Orthorhombic Ba3C from first principles

This crystal was modelled from Ba3O (Cmme; itself a constructed crystal) by replacing O by C.

The DFT code relaxed the cell in r2SCAN, with the DFT code's soft PAW datasets, plane waves to 500 eV, Gaussian smearing of 0.1 eV. A copy was also relaxed with the hybrid HSE06, PBEsol and the hybrid HSEsol+SOC.

Computing times, on virtual CPUs of a shared AMD EPYC server
Method | k-points | One run
r2SCAN | 7×7×6 | 2.1 min on 1 CPU
PBEsol | 7×7×6 | 62 s on 1 CPU
r2SCAN+D3(BJ) | 7×7×6 | 56 s on 1 CPU
HSEsol+SOC | 6×6×5 | 4.6 min on 16 CPUs
HSE06 | 6×6×5 | 54 s on 8 CPUs
One run is the wall time to compute the 8-atom cell from scratch, at fixed geometry with those k-points, plus any analysis of its bands, orbitals and charges, which differs between methods.

The cell's proportions changed by 81% as it relaxed. A machine-learned potential finds that this structure, once disturbed, distorts and gains at least 75 meV per atom. The formation energy's elemental references include diamond-cubic C. HSE06 tends to make a metal's bands too wide and its moments too large, so a GGA is often nearer to measurement. HSEsol+SOC tends to make a metal's bands too wide and its moments too large, so a GGA is often nearer to measurement. HSEsol is HSE06's screened hybrid on PBEsol in place of PBE. The density of states is a broadened average over interpolated bands, and can be 20% or more from the value at the Fermi level itself.

{"space_group": "Cmme (No. 67)", "abc_angstrom": [7.149, 22.917, 4.063], "angles": [90, 90, 90], "sites": [["C", "4a", 0.25, 0, 0], ["Ba", "4g", 0, 0.25, 0.2882], ["Ba", "8m", 0, 0.0676, 0.6834]]}

Property | r2SCAN | HSE06 | PBEsol | HSEsol+SOC
Formation energy (eV/atom) | 0.466 | 0.621 | 0.500 | n/a
Volume per atom (Å³) | 41.60 | 43.96 | 37.60 | 40.19
Density of states at E_F (states/eV per atom) | 1.38 | 1.19 | 1.30 | 1.10
Highest phonon at Γ (cm⁻¹) | n/a | 368 | 372 | n/a

It has no band gap in r2SCAN, and the states at the Fermi level are mainly Ba d, C p and Ba s. It has none in HSEsol+SOC or HSE06 either.

At 0 K, PBEsol finds almost no stiffness against one strain. In r2SCAN it is unstable against its elements.